Relaxed surfaces of Y2Ir2O7 (Fd-3m)

Miller indices refer to the conventional cell with roughly a = 10.2 Å. A slab's termination, or an adsorbate's site, needn't be the most stable one. Unless it was free, the lattice is the bulk crystal's, which may come from another functional.

A (111) slab (8 Ir, 28 O and 8 Y atoms, net moment 1.3 μB), relaxed in RPBE with the first 19 atoms held:
44
Lattice="7.2872 0 0 -3.6436 6.3109 0 0 0 25.7124" pbc="T T F"
O 5.465 1.052 10.395
Y 0 0 11.139
Y 3.644 0 11.139
Y -1.822 3.155 11.139
Ir 1.822 3.155 11.139
O -1.822 5.259 11.883
O 0.281 2.266 12.112
O 3.362 2.266 12.112
O 1.822 4.934 12.112
O 3.925 0.162 13.6
O 7.006 0.162 13.6
O 5.465 2.831 13.6
Ir 0 2.104 14.114
Ir 3.644 2.104 14.114
Y -1.822 5.259 14.114
Ir 1.822 5.259 14.114
O 1.822 1.377 14.628
O 0.281 4.045 14.628
O 3.362 4.045 14.628
O 0.319 2.288 7.678
O 3.325 2.288 7.678
O 1.822 4.891 7.678
Ir 1.822 1.122 8.227
Y 5.465 1.052 8.222
Ir 0.061 4.172 8.227
Ir 3.583 4.172 8.227
O -1.822 3.407 8.722
O -3.426 6.185 8.722
O -0.218 6.185 8.722
O 1.822 1.342 10.207
O 0.251 4.062 10.207
O 3.392 4.062 10.207
O -0.311 1.924 16.083
O 3.955 1.924 16.083
O 1.822 5.619 16.083
O -1.822 5.259 16.32
Y 1.822 1.077 17.09
Y 0.021 4.195 17.09
Y 3.622 4.195 17.09
Ir 5.465 1.052 17.157
O 1.822 3.155 17.742
O 3.912 0.155 18.001
O 7.018 0.155 18.001
O 5.465 2.845 18.001
